Relaxed structures: Fm-3m LaN(100) on R3c BiAlO3(11-20)

6 cells of LaN(100) on 2 of BiAlO3(11-20), with [011] along [2-201]; the film is strained by +1.5% and −4.0% in the plane and +1.0% along its normal. The learned potential PET-MAD placed the film on the substrate, for up to three pairs of terminations. DFT then relaxed up to 6 Å on each side of the interface, with the rest of the substrate held and the rest of the film rigid, and the same atoms of each slab alone.

The interface (28 Al, 28 Bi, 54 La, 54 N and 84 O atoms), relaxed in r2SCAN+rVV10:
248
Lattice="0.0728 7.5934 0 -10.7756 0 0 0 0 56" pbc="T T F"
O -8.687 2.393 6.972
O -3.3 2.393 6.972
O -9.256 5.845 7.153
O -3.868 5.845 7.153
O -7.458 0.109 7.827
O -2.07 0.109 7.827
Bi -9.886 3.89 7.761
Bi -4.498 3.89 7.761
Bi -10.605 0.002 8.21
Bi -5.217 0.002 8.21
Al -7.76 1.836 8.357
Al -2.372 1.836 8.357
Al -7.878 6.042 8.407
Al -2.491 6.042 8.407
O -7.944 4.226 8.673
O -2.556 4.226 8.673
O -6.248 1.928 9.351
O -0.86 1.928 9.351
O -6.259 6.167 9.475
O -0.872 6.167 9.475
O -8.953 1.906 9.725
O -3.565 1.906 9.725
O -9.077 6.447 9.681
O -3.689 6.447 9.681
O -10.22 4.067 10.669
O -4.832 4.067 10.669
Al -10.52 2.152 10.842
Al -5.133 2.152 10.842
Al -10.436 5.932 10.925
Al -5.048 5.932 10.925
Bi -8.012 3.925 10.974
Bi -2.624 3.925 10.974
Bi -8.094 0.223 11.11
Bi -2.706 0.223 11.11
O -10.375 0.295 11.277
O -4.987 0.295 11.277
O -6.376 2.397 12.217
O -0.988 2.397 12.217
O -8.861 5.855 12.165
O -3.473 5.855 12.165
O -9.05 2.326 12.317
O -3.662 2.326 12.317
O -6.157 5.865 12.444
O -0.769 5.865 12.444
O -7.623 0.262 13.418
O -2.235 0.262 13.418
Bi -10.713 0.044 13.632
Bi -5.325 0.044 13.632
Al -7.752 2.116 13.632
Al -2.364 2.116 13.632
Bi -10.676 3.841 13.632
Bi -5.289 3.841 13.632
Al -7.716 5.913 13.632
Al -2.328 5.913 13.632
O -7.587 4.058 13.846
O -2.199 4.058 13.846
O -6.194 2.068 14.821
O -0.806 2.068 14.821
O -9.063 6.168 14.905
O -3.676 6.168 14.905
O -6.37 6.168 15.035
O -0.982 6.168 15.035
O -8.887 2.068 15.119
O -3.5 2.068 15.119
O -10.28 4.058 16.094
O -4.893 4.058 16.094
Bi -8.019 0.044 16.308
Bi -2.631 0.044 16.308
Al -10.446 2.116 16.308
Al -5.058 2.116 16.308
Bi -7.983 3.841 16.308
Bi -2.595 3.841 16.308
Al -10.41 5.913 16.308
Al -5.022 5.913 16.308
O -10.317 0.262 16.522
O -4.929 0.262 16.522
O -8.851 5.865 17.496
O -3.463 5.865 17.496
O -6.406 2.372 17.581
O -1.018 2.372 17.581
O -9.1 2.372 17.71
O -3.712 2.372 17.71
O -6.157 5.865 17.795
O -0.769 5.865 17.795
O -7.623 0.262 18.77
O -2.235 0.262 18.77
Bi -10.713 0.044 18.983
Bi -5.325 0.044 18.983
Al -7.752 2.116 18.983
Al -2.364 2.116 18.983
Bi -10.676 3.841 18.983
Bi -5.289 3.841 18.983
Al -7.716 5.913 18.983
Al -2.328 5.913 18.983
O -7.587 4.058 19.198
O -2.199 4.058 19.198
O -0.838 2.04 20.147
O -6.232 2.004 20.202
O -9.034 6.153 20.235
O -8.969 2.029 20.354
O -6.292 6.194 20.423
O -3.625 6.203 20.366
O -0.977 6.164 20.353
O -3.522 1.966 20.562
O -10.303 4.074 21.401
Bi -2.481 0.19 21.545
O -4.993 4.003 21.508
Bi -8.186 0.179 21.563
Al -10.447 2.099 21.646
Al -5.109 2.182 21.599
Bi -8.112 3.995 21.687
Al -4.971 5.847 21.677
O -10.387 0.239 21.763
Al -10.51 5.952 21.767
Bi -2.291 4.037 21.883
O -4.794 0.317 22.08
O -8.974 2.223 22.828
O -1.038 2.329 22.78
O -8.929 5.915 22.786
O -1.091 5.643 22.992
O -3.619 5.592 23.052
O -6.064 2.187 23.244
O -6.071 5.966 23.328
O -3.276 2.97 23.763
O -2.505 0.315 24.089
Al -7.771 2.239 24.128
O -7.628 4.071 24.145
Al -7.766 5.891 24.127
O -7.522 0.285 24.167
Bi -5.325 0.313 24.16
Al -1.908 1.944 24.24
Al -2.161 6.186 24.419
Bi -4.783 4.34 24.47
Bi -10.082 4.012 25.62
O -3.51 5.691 25.608
O -0.819 6.042 25.639
Bi -10.077 0.189 25.656
O -8.591 2.168 25.718
O -1.003 2.284 25.678
O -8.588 6.003 25.699
N -10.092 0.233 27.839
N -10.064 4.036 27.82
La -8.106 2.126 28.033
La -8.098 5.916 28.049
La -4.586 5.923 27.955
La -1.251 5.904 27.954
La -1.214 2.123 28.056
La -4.631 2.127 28.157
N -6.442 0.186 28.268
N -6.386 4.064 28.268
N -2.896 0.251 28.352
N -2.872 3.965 28.382
N -8.311 2.128 30.634
N -4.695 2.118 30.596
N -8.269 5.915 30.64
La -10.088 0.217 30.68
La -6.466 0.207 30.721
N -0.999 2.127 30.727
La -10.052 4.016 30.685
La -6.428 4.044 30.725
N -0.988 5.926 30.7
La -2.898 0.193 30.752
La -2.863 4.04 30.759
N -4.631 5.926 30.772
N -10.076 0.222 33.4
N -6.484 0.222 33.4
N -2.893 0.222 33.4
La -8.262 2.12 33.4
La -4.67 2.12 33.4
La -1.078 2.12 33.4
N -10.04 4.018 33.4
N -6.448 4.018 33.4
N -2.856 4.018 33.4
La -8.226 5.917 33.4
La -4.634 5.917 33.4
La -1.042 5.917 33.4
La -10.076 0.222 36.071
La -6.484 0.222 36.071
La -2.893 0.222 36.071
N -8.262 2.12 36.071
N -4.67 2.12 36.071
N -1.078 2.12 36.071
La -10.04 4.018 36.071
La -6.448 4.018 36.071
La -2.856 4.018 36.071
N -8.226 5.917 36.071
N -4.634 5.917 36.071
N -1.042 5.917 36.071
N -10.076 0.222 38.742
N -6.484 0.222 38.742
N -2.893 0.222 38.742
La -8.262 2.12 38.742
La -4.67 2.12 38.742
La -1.078 2.12 38.742
N -10.04 4.018 38.742
N -6.448 4.018 38.742
N -2.856 4.018 38.742
La -8.226 5.917 38.742
La -4.634 5.917 38.742
La -1.042 5.917 38.742
La -10.076 0.222 41.413
La -6.484 0.222 41.413
La -2.893 0.222 41.413
N -8.262 2.12 41.413
N -4.67 2.12 41.413
N -1.078 2.12 41.413
La -10.04 4.018 41.413
La -6.448 4.018 41.413
La -2.856 4.018 41.413
N -8.226 5.917 41.413
N -4.634 5.917 41.413
N -1.042 5.917 41.413
N -10.076 0.222 44.084
N -6.484 0.222 44.084
N -2.893 0.222 44.084
La -8.262 2.12 44.084
La -4.67 2.12 44.084
La -1.078 2.12 44.084
N -10.04 4.018 44.084
N -6.448 4.018 44.084
N -2.856 4.018 44.084
La -8.226 5.917 44.084
La -4.634 5.917 44.084
La -1.042 5.917 44.084
La -10.07 0.224 46.685
La -6.478 0.224 46.685
La -2.886 0.224 46.685
La -10.034 4.021 46.685
La -6.442 4.021 46.685
La -2.85 4.021 46.685
N -8.268 2.118 46.767
N -4.676 2.118 46.767
N -1.085 2.118 46.767
N -8.232 5.914 46.767
N -4.64 5.914 46.767
N -1.048 5.914 46.767
N -10.078 0.211 49.138
N -6.486 0.211 49.138
N -2.894 0.211 49.138
N -10.042 4.008 49.138
N -6.45 4.008 49.138
N -2.858 4.008 49.138
La -8.26 2.12 49.238
La -4.668 2.12 49.238
La -1.076 2.12 49.238
La -8.223 5.917 49.238
La -4.631 5.917 49.238
La -1.039 5.917 49.238

The strained slab of Fm-3m LaN(100) alone (54 La and 54 N atoms), relaxed in r2SCAN+rVV10:
108
Lattice="0.0728 7.5934 0 -10.7756 0 0 0 0 34.56" pbc="T T F"
La -8.258 2.143 6.651
La -4.666 2.142 6.651
La -1.074 2.142 6.651
La -8.221 5.94 6.651
La -4.63 5.939 6.651
La -1.038 5.939 6.651
N -10.143 0.122 6.815
N -6.551 0.122 6.815
N -2.959 0.122 6.815
N -10.107 3.918 6.815
N -6.515 3.919 6.815
N -2.923 3.919 6.815
N -8.273 2.116 9.129
N -4.681 2.116 9.129
N -1.089 2.116 9.13
N -8.236 5.913 9.129
N -4.644 5.912 9.13
N -1.052 5.912 9.129
La -10.086 0.214 9.232
La -6.494 0.214 9.232
La -2.902 0.214 9.233
La -10.049 4.011 9.233
La -6.457 4.011 9.232
La -2.866 4.011 9.233
N -10.093 0.207 11.941
N -6.501 0.207 11.941
N -2.909 0.207 11.941
La -8.278 2.105 11.941
La -4.687 2.105 11.941
La -1.095 2.105 11.941
N -10.056 4.004 11.941
N -6.464 4.004 11.941
N -2.873 4.004 11.941
La -8.242 5.902 11.941
La -4.65 5.902 11.941
La -1.058 5.902 11.941
La -10.093 0.207 14.612
La -6.501 0.207 14.612
La -2.909 0.207 14.612
N -8.278 2.105 14.612
N -4.687 2.105 14.612
N -1.095 2.105 14.612
La -10.056 4.004 14.612
La -6.464 4.004 14.612
La -2.873 4.004 14.612
N -8.242 5.902 14.612
N -4.65 5.902 14.612
N -1.058 5.902 14.612
N -10.093 0.207 17.283
N -6.501 0.207 17.283
N -2.909 0.207 17.283
La -8.278 2.105 17.283
La -4.687 2.105 17.283
La -1.095 2.105 17.283
N -10.056 4.004 17.283
N -6.464 4.004 17.283
N -2.873 4.004 17.283
La -8.242 5.902 17.283
La -4.65 5.902 17.283
La -1.058 5.902 17.283
La -10.093 0.207 19.954
La -6.501 0.207 19.954
La -2.909 0.207 19.954
N -8.278 2.105 19.954
N -4.687 2.105 19.954
N -1.095 2.105 19.954
La -10.056 4.004 19.954
La -6.464 4.004 19.954
La -2.873 4.004 19.954
N -8.242 5.902 19.954
N -4.65 5.902 19.954
N -1.058 5.902 19.954
N -10.093 0.207 22.625
N -6.501 0.207 22.625
N -2.909 0.207 22.625
La -8.278 2.105 22.625
La -4.687 2.105 22.625
La -1.095 2.105 22.625
N -10.056 4.004 22.625
N -6.464 4.004 22.625
N -2.873 4.004 22.625
La -8.242 5.902 22.625
La -4.65 5.902 22.625
La -1.058 5.902 22.625
La -10.086 0.21 25.226
La -6.495 0.21 25.226
La -2.903 0.21 25.226
La -10.05 4.006 25.226
La -6.458 4.006 25.226
La -2.866 4.006 25.226
N -8.285 2.103 25.308
N -4.693 2.103 25.308
N -1.101 2.103 25.308
N -8.248 5.9 25.308
N -4.656 5.9 25.308
N -1.065 5.9 25.308
N -10.095 0.197 27.679
N -6.503 0.197 27.679
N -2.911 0.197 27.679
N -10.058 3.994 27.679
N -6.466 3.994 27.679
N -2.874 3.994 27.679
La -8.276 2.106 27.779
La -4.684 2.106 27.779
La -1.092 2.106 27.779
La -8.239 5.903 27.779
La -4.648 5.903 27.779
La -1.056 5.903 27.779

The interface (28 Al, 28 Bi, 54 La, 54 N and 84 O atoms), relaxed in r2SCAN+rVV10:
248
Lattice="0.0728 7.5934 0 -10.7756 0 0 0 0 56" pbc="T T F"
O -6.6 2.322 6.894
O -1.212 2.322 6.894
O -6.362 5.783 7.058
O -0.974 5.783 7.058
Bi -5.538 3.905 7.791
Bi -0.15 3.905 7.791
Bi -5.542 0.099 7.968
Bi -0.154 0.099 7.968
O -7.725 0.223 7.957
O -2.337 0.223 7.957
Al -7.655 2.039 8.356
Al -2.267 2.039 8.356
Al -7.65 5.962 8.396
Al -2.262 5.962 8.396
O -7.6 4.07 8.501
O -2.212 4.07 8.501
O -6.21 1.868 9.435
O -0.823 1.868 9.435
O -9.107 6.189 9.414
O -3.719 6.189 9.414
O -8.938 2.037 9.611
O -3.55 2.037 9.611
O -6.343 6.305 9.621
O -0.955 6.305 9.621
O -10.29 4.061 10.622
O -4.903 4.061 10.622
Al -10.466 2.127 10.831
Al -5.079 2.127 10.831
Al -10.407 5.93 10.836
Al -5.02 5.93 10.836
Bi -8.056 0.138 10.925
Bi -2.668 0.138 10.925
Bi -8.051 3.9 10.921
Bi -2.663 3.9 10.921
O -10.279 0.266 11.169
O -4.892 0.266 11.169
O -8.844 5.84 12.043
O -3.456 5.84 12.043
O -9.074 2.361 12.241
O -6.387 2.368 12.155
O -3.686 2.361 12.241
O -0.999 2.368 12.155
O -6.157 5.865 12.351
O -0.769 5.865 12.351
O -7.623 0.262 13.325
O -2.235 0.262 13.325
Bi -10.713 0.044 13.539
Bi -5.325 0.044 13.539
Al -7.752 2.116 13.539
Al -2.364 2.116 13.539
Bi -10.676 3.841 13.539
Bi -5.289 3.841 13.539
Al -7.716 5.913 13.539
Al -2.328 5.913 13.539
O -7.587 4.058 13.753
O -2.199 4.058 13.753
O -6.194 2.068 14.728
O -0.806 2.068 14.728
O -9.063 6.168 14.812
O -3.676 6.168 14.812
O -6.37 6.168 14.942
O -0.982 6.168 14.942
O -8.887 2.068 15.026
O -3.5 2.068 15.026
O -10.28 4.058 16.001
O -4.893 4.058 16.001
Bi -8.019 0.044 16.215
Bi -2.631 0.044 16.215
Al -10.446 2.116 16.215
Al -5.058 2.116 16.215
Bi -7.983 3.841 16.215
Bi -2.595 3.841 16.215
Al -10.41 5.913 16.215
Al -5.022 5.913 16.215
O -10.317 0.262 16.429
O -4.929 0.262 16.429
O -8.851 5.865 17.404
O -3.463 5.865 17.404
O -6.406 2.372 17.488
O -1.018 2.372 17.488
O -9.1 2.372 17.617
O -3.712 2.372 17.617
O -6.157 5.865 17.702
O -0.769 5.865 17.702
O -7.623 0.262 18.676
O -2.235 0.262 18.676
Bi -10.713 0.044 18.89
Bi -5.325 0.044 18.89
Al -7.752 2.116 18.89
Al -2.364 2.116 18.89
Bi -10.676 3.841 18.89
Bi -5.289 3.841 18.89
Al -7.716 5.913 18.89
Al -2.328 5.913 18.89
O -7.587 4.058 19.104
O -2.199 4.058 19.104
O -6.188 2.094 20.103
O -0.817 2.072 20.085
O -3.645 6.045 20.2
O -9.034 6.128 20.16
O -6.339 6.133 20.289
O -0.966 6.163 20.276
O -8.888 2.062 20.354
O -3.524 2.159 20.368
O -10.249 4.063 21.257
Bi -8.059 3.954 21.472
Bi -2.597 3.953 21.507
Bi -8.089 0.14 21.551
Bi -2.671 0.099 21.607
O -4.856 0.255 21.634
Al -10.441 2.097 21.565
Al -5.026 2.054 21.591
O -4.928 4.075 21.598
Al -10.412 5.966 21.56
Al -5.022 6.016 21.608
O -10.295 0.261 21.702
O -8.894 5.799 22.718
O -3.43 5.837 22.799
O -9.128 2.427 22.922
O -0.928 2.478 22.863
O -6.255 2.271 22.964
O -3.63 2.367 22.979
O -0.737 5.633 22.984
O -6.083 5.867 23.123
O -2.332 0.237 23.94
O -7.788 0.266 23.88
Bi -5.282 3.995 23.903
Al -7.746 2.171 23.997
Al -7.668 5.911 23.994
Al -2.22 2.04 24.06
Al -2.127 6.008 24.082
Bi -0.049 3.979 24.235
O -7.515 4.055 24.214
O -2.209 4.086 24.514
Bi -10.557 0.218 25.513
O -1.121 1.961 25.559
O -1.096 6.15 25.629
O -7.578 1.953 25.788
O -7.629 6.171 25.784
Bi -6.368 0.223 25.868
N -10.302 0.256 27.713
La -1.337 2.186 27.958
La -8.411 2.263 28.025
La -8.376 5.806 28.028
La -1.296 5.867 27.983
N -6.616 0.237 28.117
La -4.786 2.209 28.246
N -10.188 4.046 28.289
La -4.753 5.856 28.26
N -3.048 0.277 28.378
N -3.021 4.033 28.399
N -6.598 4.062 28.422
N -4.826 2.167 30.64
N -4.787 5.917 30.639
La -10.269 0.231 30.74
La -6.695 0.235 30.726
N -8.42 2.066 30.683
La -10.241 4.024 30.739
N -8.374 6.029 30.721
La -3.018 0.239 30.768
N -1.188 2.128 30.83
La -6.652 4.032 30.803
La -2.983 4.026 30.828
N -1.153 5.956 30.814
N -10.242 0.238 33.451
N -6.651 0.238 33.451
N -3.059 0.238 33.451
La -8.428 2.136 33.451
La -4.836 2.136 33.451
La -1.244 2.136 33.451
N -10.206 4.035 33.451
N -6.614 4.035 33.451
N -3.022 4.035 33.451
La -8.392 5.933 33.451
La -4.8 5.933 33.451
La -1.208 5.933 33.451
La -10.242 0.238 36.121
La -6.651 0.238 36.121
La -3.059 0.238 36.121
N -8.428 2.136 36.121
N -4.836 2.136 36.121
N -1.244 2.136 36.121
La -10.206 4.035 36.121
La -6.614 4.035 36.121
La -3.022 4.035 36.121
N -8.392 5.933 36.121
N -4.8 5.933 36.121
N -1.208 5.933 36.121
N -10.242 0.238 38.792
N -6.651 0.238 38.792
N -3.059 0.238 38.792
La -8.428 2.136 38.792
La -4.836 2.136 38.792
La -1.244 2.136 38.792
N -10.206 4.035 38.792
N -6.614 4.035 38.792
N -3.022 4.035 38.792
La -8.392 5.933 38.792
La -4.8 5.933 38.792
La -1.208 5.933 38.792
La -10.242 0.238 41.463
La -6.651 0.238 41.463
La -3.059 0.238 41.463
N -8.428 2.136 41.463
N -4.836 2.136 41.463
N -1.244 2.136 41.463
La -10.206 4.035 41.463
La -6.614 4.035 41.463
La -3.022 4.035 41.463
N -8.392 5.933 41.463
N -4.8 5.933 41.463
N -1.208 5.933 41.463
N -10.242 0.238 44.134
N -6.651 0.238 44.134
N -3.059 0.238 44.134
La -8.428 2.136 44.134
La -4.836 2.136 44.134
La -1.244 2.136 44.134
N -10.206 4.035 44.134
N -6.614 4.035 44.134
N -3.022 4.035 44.134
La -8.392 5.933 44.134
La -4.8 5.933 44.134
La -1.208 5.933 44.134
La -10.236 0.24 46.736
La -6.644 0.24 46.736
La -3.052 0.24 46.736
La -10.2 4.037 46.736
La -6.608 4.037 46.736
La -3.016 4.037 46.736
N -8.434 2.134 46.817
N -4.843 2.134 46.817
N -1.251 2.134 46.817
N -8.398 5.931 46.817
N -4.806 5.931 46.817
N -1.214 5.931 46.817
N -10.244 0.228 49.188
N -6.652 0.228 49.188
N -3.061 0.228 49.188
N -10.208 4.024 49.188
N -6.616 4.024 49.188
N -3.024 4.024 49.188
La -8.426 2.137 49.288
La -4.834 2.137 49.288
La -1.242 2.137 49.288
La -8.389 5.934 49.288
La -4.797 5.934 49.288
La -1.206 5.934 49.288

The interface (28 Al, 28 Bi, 54 La, 54 N and 84 O atoms), relaxed in r2SCAN+rVV10:
248
Lattice="0.0728 7.5934 0 -10.7756 0 0 0 0 56" pbc="T T F"
O -6.263 5.861 7.092
O -0.875 5.861 7.092
O -9.549 2.212 7.247
O -4.161 2.212 7.247
Bi -5.444 0.047 7.994
Bi -0.056 0.047 7.994
O -7.594 0.384 7.964
O -2.206 0.384 7.964
Bi -10.579 3.829 8.212
Bi -5.191 3.829 8.212
Al -8.064 2.104 8.286
Al -2.676 2.104 8.286
O -7.77 3.985 8.307
O -2.383 3.985 8.307
Al -7.569 5.832 8.332
Al -2.182 5.832 8.332
O -6.21 2.132 9.326
O -0.822 2.132 9.326
O -9.052 6.189 9.372
O -3.665 6.189 9.372
O -6.391 6.183 9.69
O -1.003 6.183 9.69
O -8.891 2.035 9.873
O -3.503 2.035 9.873
O -10.261 4.073 10.639
O -4.873 4.073 10.639
Bi -8.012 0.033 10.886
Bi -2.624 0.033 10.886
Al -10.481 2.102 10.877
Al -5.094 2.102 10.877
Al -10.412 5.932 10.888
Al -5.024 5.932 10.888
Bi -7.989 3.825 10.957
Bi -2.601 3.825 10.957
O -10.33 0.254 11.136
O -4.942 0.254 11.136
O -8.849 5.852 12.067
O -3.461 5.852 12.067
O -6.426 2.374 12.156
O -1.038 2.374 12.156
O -9.129 2.416 12.353
O -3.741 2.416 12.353
O -6.157 5.865 12.392
O -0.769 5.865 12.392
O -7.623 0.262 13.367
O -2.235 0.262 13.367
Bi -10.713 0.044 13.581
Bi -5.325 0.044 13.581
Al -7.752 2.116 13.581
Al -2.364 2.116 13.581
Bi -10.676 3.841 13.581
Bi -5.289 3.841 13.581
Al -7.716 5.913 13.581
Al -2.328 5.913 13.581
O -7.587 4.058 13.795
O -2.199 4.058 13.795
O -6.194 2.068 14.77
O -0.806 2.068 14.77
O -9.063 6.168 14.854
O -3.676 6.168 14.854
O -6.37 6.168 14.983
O -0.982 6.168 14.983
O -8.887 2.068 15.068
O -3.5 2.068 15.068
O -10.28 4.058 16.043
O -4.893 4.058 16.043
Bi -8.019 0.044 16.257
Bi -2.631 0.044 16.257
Al -10.446 2.116 16.257
Al -5.058 2.116 16.257
Bi -7.983 3.841 16.257
Bi -2.595 3.841 16.257
Al -10.41 5.913 16.257
Al -5.022 5.913 16.257
O -10.317 0.262 16.471
O -4.929 0.262 16.471
O -8.851 5.865 17.445
O -3.463 5.865 17.445
O -6.406 2.372 17.53
O -1.018 2.372 17.53
O -9.1 2.372 17.659
O -3.712 2.372 17.659
O -6.157 5.865 17.744
O -0.769 5.865 17.744
O -7.623 0.262 18.718
O -2.235 0.262 18.718
Bi -10.713 0.044 18.932
Bi -5.325 0.044 18.932
Al -7.752 2.116 18.932
Al -2.364 2.116 18.932
Bi -10.676 3.841 18.932
Bi -5.289 3.841 18.932
Al -7.716 5.913 18.932
Al -2.328 5.913 18.932
O -7.587 4.058 19.146
O -2.199 4.058 19.146
O -6.174 2.04 20.118
O -0.811 2.101 20.097
O -9.064 6.161 20.168
O -3.648 6.18 20.262
O -0.995 6.154 20.305
O -8.901 2.07 20.4
O -6.348 6.196 20.355
O -3.488 2.088 20.482
O -10.317 4.048 21.387
O -4.923 4.07 21.381
Bi -8.191 0.107 21.527
Bi -2.545 3.833 21.547
Al -5.045 2.151 21.602
Bi -8.11 3.869 21.617
Al -5.041 5.901 21.62
Bi -2.37 7.463 21.633
O -10.388 0.254 21.692
Al -10.505 2.108 21.685
Al -10.528 5.906 21.726
O -4.964 0.301 21.977
O -8.975 5.861 22.719
O -1.152 2.327 22.753
O -6.315 2.396 22.917
O -3.636 5.895 22.895
O -1.14 5.914 22.925
O -9.037 2.249 22.994
O -3.74 2.591 23.216
O -6.202 5.84 23.256
Al -2.272 2.011 24.035
Al -7.619 2.052 24.125
Al -7.922 5.902 24.119
O -7.652 0.19 24.209
Bi -5.133 7.592 24.178
O -2.529 0.323 24.305
Al -2.469 6.124 24.3
Bi -5.412 3.852 24.398
O -7.655 4.077 24.433
Bi -10.596 0.015 25.363
Bi -10.585 4.021 25.394
O -1.731 2.821 25.47
O -1.106 5.808 25.494
O -3.875 5.909 25.515
O -9.104 5.988 25.492
O -6.41 2.104 25.557
N -10.636 0.257 27.489
N -10.481 3.915 27.57
La -5.172 5.857 27.735
La -8.565 2.128 27.798
La -5.214 2.074 27.76
La -1.745 2.149 27.774
La -1.9 5.931 27.774
La -8.652 5.899 27.877
N -6.985 0.051 28.105
N -3.395 0.339 28.117
N -3.479 3.913 28.149
N -6.949 4.123 28.106
N -8.813 2.111 30.133
N -1.51 5.916 30.298
La -10.603 4.006 30.435
La -10.649 0.195 30.453
La -7.001 0.194 30.503
La -3.476 0.21 30.519
La -6.957 4.001 30.507
La -3.439 3.99 30.524
N -8.86 5.908 30.517
N -5.258 2.09 30.557
N -1.503 2.128 30.556
N -5.129 5.909 30.565
N -10.625 0.205 33.178
N -7.033 0.205 33.178
N -3.441 0.205 33.178
La -8.811 2.103 33.178
La -5.219 2.103 33.178
La -1.627 2.103 33.178
N -10.588 4.001 33.178
N -6.996 4.001 33.178
N -3.405 4.001 33.178
La -8.774 5.9 33.178
La -5.182 5.9 33.178
La -1.59 5.9 33.178
La -10.625 0.205 35.849
La -7.033 0.205 35.849
La -3.441 0.205 35.849
N -8.811 2.103 35.849
N -5.219 2.103 35.849
N -1.627 2.103 35.849
La -10.588 4.001 35.849
La -6.996 4.001 35.849
La -3.405 4.001 35.849
N -8.774 5.9 35.849
N -5.182 5.9 35.849
N -1.59 5.9 35.849
N -10.625 0.205 38.52
N -7.033 0.205 38.52
N -3.441 0.205 38.52
La -8.811 2.103 38.52
La -5.219 2.103 38.52
La -1.627 2.103 38.52
N -10.588 4.001 38.52
N -6.996 4.001 38.52
N -3.405 4.001 38.52
La -8.774 5.9 38.52
La -5.182 5.9 38.52
La -1.59 5.9 38.52
La -10.625 0.205 41.191
La -7.033 0.205 41.191
La -3.441 0.205 41.191
N -8.811 2.103 41.191
N -5.219 2.103 41.191
N -1.627 2.103 41.191
La -10.588 4.001 41.191
La -6.996 4.001 41.191
La -3.405 4.001 41.191
N -8.774 5.9 41.191
N -5.182 5.9 41.191
N -1.59 5.9 41.191
N -10.625 0.205 43.862
N -7.033 0.205 43.862
N -3.441 0.205 43.862
La -8.811 2.103 43.862
La -5.219 2.103 43.862
La -1.627 2.103 43.862
N -10.588 4.001 43.862
N -6.996 4.001 43.862
N -3.405 4.001 43.862
La -8.774 5.9 43.862
La -5.182 5.9 43.862
La -1.59 5.9 43.862
La -10.618 0.207 46.463
La -7.027 0.207 46.463
La -3.435 0.207 46.463
N -8.817 2.1 46.545
N -5.225 2.1 46.545
N -1.633 2.1 46.545
La -10.582 4.004 46.463
La -6.99 4.004 46.463
La -3.398 4.004 46.463
N -8.78 5.897 46.545
N -5.188 5.897 46.545
N -1.597 5.897 46.545
N -10.627 0.195 48.916
N -7.035 0.195 48.916
N -3.443 0.195 48.916
N -10.59 3.991 48.916
N -6.998 3.991 48.916
N -3.406 3.991 48.916
La -8.808 2.104 49.016
La -5.216 2.104 49.016
La -1.624 2.104 49.016
La -8.772 5.9 49.016
La -5.18 5.9 49.016
La -1.588 5.9 49.016
